Relaxed structures: In0.3125Ga0.6875As0.75Sb0.25/GaAs0.5625Sb0.4375 on InP(001)

Each layer is strained to the substrate's lattice, and an alloy is one quasirandom cell.

A superlattice of the two layers (As33Ga39In9Sb15), relaxed in r2SCAN:
96
Lattice="8.3226 0 0 0 8.3226 0 0 0 35.2101" pbc="T T T"
Ga 4.177 0.084 0.629
Ga 0.081 4.164 0.638
Ga 4.067 4.059 0.672
In 8.283 8.304 0.652
As 2.192 0.035 2.032
As 2.076 4.112 2.089
As 6.103 8.275 2.141
Sb 6.23 4.213 2.159
In 2.207 6.27 3.576
In 2.11 2.031 3.706
Ga 6.086 6.362 3.664
In 6.216 1.969 3.792
Sb 8.243 6.394 5.129
As 0.024 1.895 5.278
As 4.218 6.298 5.267
As 4.142 2.048 5.37
In 8.311 4.093 6.626
Ga 4.178 4.193 6.595
Ga 4.161 8.32 6.786
Ga 0.003 0.036 6.859
As 2.096 0.002 8.212
As 6.23 0.014 8.226
Sb 2.185 4.175 8.256
Sb 6.14 4.161 8.277
Ga 2.127 1.975 9.699
Ga 6.201 1.983 9.715
Ga 2.112 6.362 9.693
Ga 6.213 6.352 9.702
As 0 2.103 11.023
As 0.01 6.228 11.008
As 4.166 2.001 11.129
As 4.153 6.322 11.113
Ga 0.054 4.176 12.379
Ga 4.109 4.161 12.378
Ga 4.166 8.321 12.591
In 8.297 8.312 12.605
As 2.092 4.145 13.765
Sb 6.229 4.234 13.926
As 2.184 0.022 14.005
As 6.119 8.252 14.092
In 2.18 6.169 15.422
In 2.117 2.159 15.498
In 6.209 2.038 15.626
Ga 6.121 6.296 15.554
Sb 8.265 6.234 17.044
As 0.04 2.112 17.102
As 4.203 6.207 17.092
As 4.124 2.114 17.185
Ga 0.104 0.102 18.48
Ga 4.075 8.305 18.452
Ga 8.305 4.08 18.558
Ga 4.18 4.175 18.556
As 2.087 0.013 19.907
Sb 6.252 0.019 19.937
As 2.074 4.155 19.897
As 6.253 4.126 19.975
Ga 2.015 6.236 21.241
Ga 2.094 2.092 21.301
Ga 6.347 6.15 21.376
Ga 6.229 2.153 21.457
As 0.056 2.094 22.731
As 0.069 6.226 22.744
As 4.105 2.101 22.769
Sb 4.13 6.23 22.791
Ga 0.095 0.007 24.105
Ga 0.109 4.153 24.123
Ga 4.06 0.117 24.224
Ga 4.047 4.051 24.247
As 2.04 0.032 25.632
Sb 6.276 0.04 25.64
As 2.039 4.125 25.641
Sb 6.275 4.123 25.647
Ga 2.07 6.23 26.963
Ga 1.984 2.09 27.069
Ga 6.243 6.246 27.149
Ga 6.37 2.077 27.262
As 0.071 2.096 28.633
Sb 4.123 2.078 28.622
Sb 0.054 6.232 28.628
Sb 4.101 6.233 28.625
Ga 0.111 0.108 30.065
Ga 0.04 4.057 30.132
Ga 4.04 0.001 30.186
Ga 4.134 4.148 30.209
As 6.266 4.115 31.513
As 2.031 0.033 31.597
Sb 6.278 0.019 31.568
As 2.064 4.12 31.574
Ga 1.985 6.225 32.891
Ga 2.075 2.09 33.018
Ga 6.35 6.105 32.951
Ga 6.24 2.19 33.053
As 4.154 2.096 34.414
As 0.001 2.178 34.4
As 0.028 6.13 34.365
Sb 4.145 6.211 34.382
